Relaxed structures: R-3m NaErS2(10-14) on P-3m1 Ag2BaS2(0001)

4 cells of NaErS2(10-14) on 7 of Ag2BaS2(0001), with [1-210] along [1-100]; the film is strained by −3.7% and −4.2% in the plane and +2.3% along its normal. The learned potential PET-MAD placed the film on the substrate, for up to three pairs of terminations. DFT then relaxed up to 6 Å on each side of the interface, with the rest of the substrate held and the rest of the film rigid, and the same atoms of each slab alone.

The interface (56 Ag, 28 Ba, 28 Er, 28 Na and 112 S atoms), relaxed in r2SCAN+rVV10:
252
Lattice="0 7.5389 0 -15.2341 -3.7695 0 0 0 60.48" pbc="T T F"
Ag -13.056 -2.514 6.968
Ag -15.232 1.256 6.968
Ag -10.88 1.256 6.968
Ag -6.527 1.256 6.968
Ag -2.175 1.256 6.968
Ag -8.704 5.025 6.968
Ag -4.351 5.025 6.968
S -10.88 -1.257 7.441
S -6.527 -1.257 7.441
S -13.056 2.513 7.441
S -8.704 2.513 7.441
S -4.351 2.513 7.441
S 0.001 2.513 7.441
S -2.175 6.282 7.441
Ba -15.232 -3.769 9.37
Ba -13.056 0 9.37
Ba -8.703 0 9.37
Ba -4.35 0 9.37
Ba -10.879 3.77 9.37
Ba -6.527 3.77 9.37
Ba -2.174 3.77 9.37
S -13.055 -2.514 11.212
S -15.232 1.255 11.212
S -10.879 1.255 11.212
S -6.526 1.255 11.212
S -2.174 1.255 11.212
S -8.703 5.025 11.212
S -4.35 5.025 11.212
Ag -10.882 -1.256 12.097
Ag -6.529 -1.256 12.097
Ag -13.058 2.513 12.097
Ag -8.705 2.513 12.097
Ag -4.353 2.513 12.097
Ag 0 2.513 12.097
Ag -2.176 6.282 12.097
Ag -13.058 -2.513 13.877
Ag -10.882 1.257 13.877
Ag -6.529 1.257 13.877
Ag -2.176 1.257 13.877
Ag -8.705 5.026 13.877
Ag -4.353 5.026 13.877
Ag 0 5.026 13.877
S -10.882 -1.256 14.745
S -6.529 -1.256 14.745
S -13.058 2.513 14.745
S -8.705 2.513 14.745
S -4.353 2.513 14.745
S 0 2.513 14.745
S -2.176 6.282 14.745
Ba -13.058 0 16.588
Ba -8.705 0 16.588
Ba -4.353 0 16.588
Ba 0 0 16.588
Ba -10.882 3.77 16.588
Ba -6.529 3.77 16.588
Ba -2.176 3.769 16.588
S -13.058 -2.513 18.431
S -10.882 1.257 18.431
S -6.529 1.257 18.431
S -2.176 1.257 18.431
S -8.705 5.026 18.431
S -4.353 5.026 18.431
S 0 5.026 18.431
Ag -10.882 -1.256 19.299
Ag -6.529 -1.256 19.299
Ag -13.058 2.513 19.299
Ag -8.705 2.513 19.299
Ag -4.353 2.513 19.299
Ag 0 2.513 19.299
Ag -2.176 6.282 19.299
Ag -13.058 -2.513 21.08
Ag -10.882 1.257 21.08
Ag -6.529 1.257 21.08
Ag -2.176 1.257 21.08
Ag -8.705 5.026 21.08
Ag -4.353 5.026 21.08
Ag 0 5.026 21.08
S -10.882 -1.256 21.948
S -6.529 -1.256 21.948
S -13.058 2.513 21.948
S -8.705 2.513 21.948
S -4.353 2.513 21.948
S 0 2.513 21.948
S -2.176 6.282 21.948
Ba -13.058 0 23.791
Ba -8.705 0 23.791
Ba -4.353 0 23.791
Ba 0 0 23.791
Ba -10.882 3.77 23.791
Ba -6.529 3.77 23.791
Ba -2.176 3.769 23.791
S -13.058 -2.513 25.634
S -10.882 1.257 25.634
S -6.529 1.257 25.634
S -2.176 1.257 25.634
S -8.705 5.026 25.634
S -4.353 5.026 25.634
S 0 5.026 25.634
Ag -10.882 -1.256 26.502
Ag -6.529 -1.256 26.502
Ag -13.058 2.513 26.502
Ag -8.705 2.513 26.502
Ag -4.353 2.513 26.502
Ag 0 2.513 26.502
Ag -2.176 6.282 26.502
Ag -13.058 -2.513 28.282
Ag -10.882 1.257 28.282
Ag -6.529 1.257 28.282
Ag -2.176 1.257 28.282
Ag -8.705 5.026 28.282
Ag -4.353 5.026 28.282
Ag 0 5.026 28.282
S -15.232 -1.246 29.148
S -13.068 2.511 29.144
S -10.864 -1.273 29.151
S -6.528 -1.249 29.155
S -8.707 2.513 29.16
S -4.357 2.518 29.158
S -2.185 6.278 29.153
Ba -13.022 -0.012 30.973
Ba -8.694 0.006 31.016
Ba -4.353 0.004 31.019
Ba -0.018 0.019 30.981
Ba -10.911 3.738 31.004
Ba -6.53 3.802 31.013
Ba -2.182 3.764 31.01
S -15.133 1.249 32.719
S -13.145 -2.528 32.846
S -6.485 1.268 32.842
S -8.849 5.024 32.872
S -4.33 5.08 32.919
S -2.247 1.24 33.039
S -10.759 1.234 33.067
Ag -11.048 -1.288 33.592
Ag -6.628 -1.219 33.645
Ag -13.025 2.53 33.61
Ag -8.556 2.589 33.605
Ag -4.42 2.608 33.626
Ag -0.004 2.593 33.605
Ag -2.034 6.216 33.554
S -8.132 -0.903 35.93
Er -10.025 0.948 35.924
Er -2.382 0.963 35.918
S -0.619 6.587 35.859
Na -13.863 -2.82 35.993
Na -6.225 0.963 36.022
S -11.85 -0.972 36.132
Na -13.88 0.93 36.14
S -8.163 2.798 36.103
S -0.569 2.848 36.086
S -11.891 2.869 36.124
Er -9.899 4.713 36.067
S -4.266 -0.918 36.206
S -4.277 2.839 36.206
Na -6.23 4.705 36.226
Er -2.408 4.721 36.212
S -10.033 0.951 38.695
S -2.398 0.958 38.729
S -10.003 4.722 38.744
S -2.394 4.726 38.826
Er -11.859 -0.931 38.89
Na -8.059 -0.915 38.855
Er -4.256 -0.904 38.903
Er -11.869 2.833 38.879
Er -4.251 2.816 38.936
Na -0.447 2.815 38.944
Na -0.449 6.63 38.87
S -13.72 -2.817 39.031
S -13.731 0.952 39.029
S -6.12 0.961 39.05
Na -8.08 2.82 38.963
S -6.11 4.719 39.058
S -11.819 -0.914 41.625
S -4.202 -0.914 41.625
S -11.819 2.855 41.625
S -4.202 2.855 41.625
Er -13.7 -2.823 41.755
Er -13.7 0.947 41.755
Na -9.894 0.945 41.754
Er -6.083 0.947 41.755
Na -2.277 0.945 41.754
Na -9.894 4.714 41.754
Er -6.083 4.716 41.755
Na -2.277 4.714 41.754
S -7.967 -0.966 41.886
S -7.967 2.804 41.886
S -0.35 2.804 41.886
S -0.35 6.573 41.886
S -13.664 -2.799 44.477
S -13.664 0.971 44.477
S -6.046 0.971 44.477
S -6.046 4.74 44.477
Na -11.738 -0.94 44.606
Er -7.928 -0.938 44.608
Na -4.121 -0.94 44.606
Na -11.738 2.829 44.606
Er -7.928 2.831 44.608
Na -4.121 2.829 44.606
Er -0.31 2.831 44.608
Er -0.31 6.601 44.608
S -9.812 0.919 44.738
S -2.195 0.919 44.738
S -9.812 4.688 44.738
S -2.195 4.688 44.738
S -7.891 -0.914 47.33
S -7.891 2.855 47.33
S -0.274 2.855 47.33
S -0.274 6.625 47.33
Na -13.582 -2.825 47.459
Na -13.582 0.945 47.459
Er -9.772 0.947 47.46
Na -5.965 0.945 47.459
Er -2.155 0.947 47.46
Er -9.772 4.716 47.46
Na -5.965 4.714 47.459
Er -2.155 4.716 47.46
S -11.656 -0.966 47.591
S -4.039 -0.966 47.591
S -11.656 2.804 47.591
S -4.039 2.804 47.591
S -9.747 0.939 50.223
S -2.13 0.939 50.223
S -9.747 4.708 50.223
S -2.13 4.708 50.223
S -13.525 -2.831 50.409
Er -11.613 -0.945 50.363
Na -7.84 -0.946 50.376
Er -3.996 -0.945 50.363
S -13.525 0.939 50.409
S -5.908 0.939 50.409
Er -11.613 2.824 50.363
Na -7.84 2.823 50.376
Er -3.996 2.824 50.363
Na -0.223 2.823 50.376
S -5.908 4.708 50.409
Na -0.223 6.593 50.376
Er -13.607 -2.829 53.072
S -11.684 -0.945 53.113
S -4.067 -0.945 53.113
Er -13.607 0.941 53.072
Er -5.99 0.941 53.072
S -11.684 2.825 53.113
S -4.067 2.825 53.113
Er -5.99 4.71 53.072
Na -9.686 0.939 53.24
Na -2.069 0.939 53.24
Na -9.686 4.708 53.24
Na -2.069 4.708 53.24
S -7.754 -0.945 53.45
S -7.754 2.825 53.45
S -0.137 2.825 53.45
S -0.137 6.594 53.45

The strained slab of R-3m NaErS2(10-14) alone (28 Er, 28 Na and 56 S atoms), relaxed in r2SCAN+rVV10:
112
Lattice="0 7.5389 0 -15.2341 -3.7695 0 0 0 30.72" pbc="T T F"
S -8.208 -0.931 6.588
S -8.208 2.838 6.587
S -0.591 2.838 6.587
S -0.59 6.608 6.589
Na -13.857 -2.816 6.743
Na -13.857 0.953 6.743
Na -6.241 0.954 6.742
Na -6.24 4.723 6.742
S -11.842 -0.931 6.918
S -4.225 -0.931 6.918
S -11.842 2.838 6.918
S -4.225 2.838 6.918
Er -9.946 0.953 6.971
Er -2.329 0.953 6.971
Er -9.946 4.723 6.971
Er -2.329 4.723 6.971
Er -11.906 -0.931 9.645
Na -8.059 -0.932 9.607
Er -4.289 -0.931 9.644
S -10.017 0.954 9.591
S -2.4 0.954 9.591
Er -11.906 2.839 9.644
Na -8.057 2.837 9.598
Er -4.289 2.839 9.645
Na -0.441 2.837 9.603
S -10.017 4.723 9.591
S -2.4 4.723 9.591
Na -0.441 6.607 9.601
S -13.747 -2.816 9.782
S -13.747 0.953 9.782
S -6.13 0.953 9.782
S -6.13 4.723 9.782
S -11.849 -0.914 12.38
S -4.232 -0.914 12.38
S -11.849 2.855 12.38
S -4.232 2.855 12.38
Er -13.73 -2.823 12.51
Er -13.73 0.947 12.51
Na -9.924 0.944 12.509
Er -6.113 0.947 12.51
Na -2.307 0.944 12.509
Na -9.924 4.714 12.509
Er -6.113 4.716 12.51
Na -2.307 4.714 12.509
S -7.997 -0.966 12.641
S -7.997 2.804 12.641
S -0.38 2.804 12.641
S -0.38 6.573 12.641
S -13.693 -2.799 15.233
S -13.693 0.971 15.233
S -6.076 0.971 15.233
S -6.076 4.74 15.233
Na -11.768 -0.94 15.362
Er -7.957 -0.938 15.363
Na -4.151 -0.94 15.362
Na -11.768 2.829 15.362
Er -7.957 2.831 15.363
Na -4.151 2.829 15.362
Er -0.34 2.831 15.363
Er -0.34 6.601 15.363
S -9.841 0.919 15.494
S -2.224 0.919 15.494
S -9.841 4.688 15.494
S -2.224 4.688 15.494
S -7.92 -0.914 18.085
S -7.92 2.855 18.085
S -0.303 2.855 18.085
S -0.303 6.625 18.085
Na -13.612 -2.825 18.214
Na -13.612 0.944 18.214
Er -9.802 0.947 18.215
Na -5.995 0.944 18.214
Er -2.184 0.947 18.215
Er -9.802 4.716 18.215
Na -5.995 4.714 18.214
Er -2.184 4.716 18.215
S -11.686 -0.966 18.346
S -4.069 -0.966 18.346
S -11.686 2.804 18.346
S -4.069 2.804 18.346
S -9.777 0.938 20.979
S -2.16 0.938 20.979
S -9.777 4.708 20.979
S -2.16 4.708 20.979
Er -11.643 -0.945 21.119
Na -7.87 -0.947 21.131
Er -4.026 -0.945 21.119
Er -11.643 2.824 21.119
Na -7.87 2.823 21.131
Er -4.026 2.824 21.119
Na -0.253 2.823 21.131
Na -0.253 6.592 21.131
S -13.555 -2.831 21.164
S -13.555 0.938 21.164
S -5.938 0.938 21.164
S -5.938 4.708 21.164
Er -13.637 -2.829 23.827
Er -13.637 0.94 23.827
Er -6.02 0.94 23.827
Er -6.02 4.71 23.827
S -11.714 -0.945 23.868
S -4.096 -0.945 23.868
S -11.714 2.824 23.868
S -4.096 2.824 23.868
Na -9.716 0.939 23.995
Na -2.099 0.939 23.995
Na -9.716 4.708 23.995
Na -2.099 4.708 23.995
S -7.784 -0.945 24.205
S -7.784 2.825 24.205
S -0.167 2.825 24.205
S -0.167 6.594 24.205
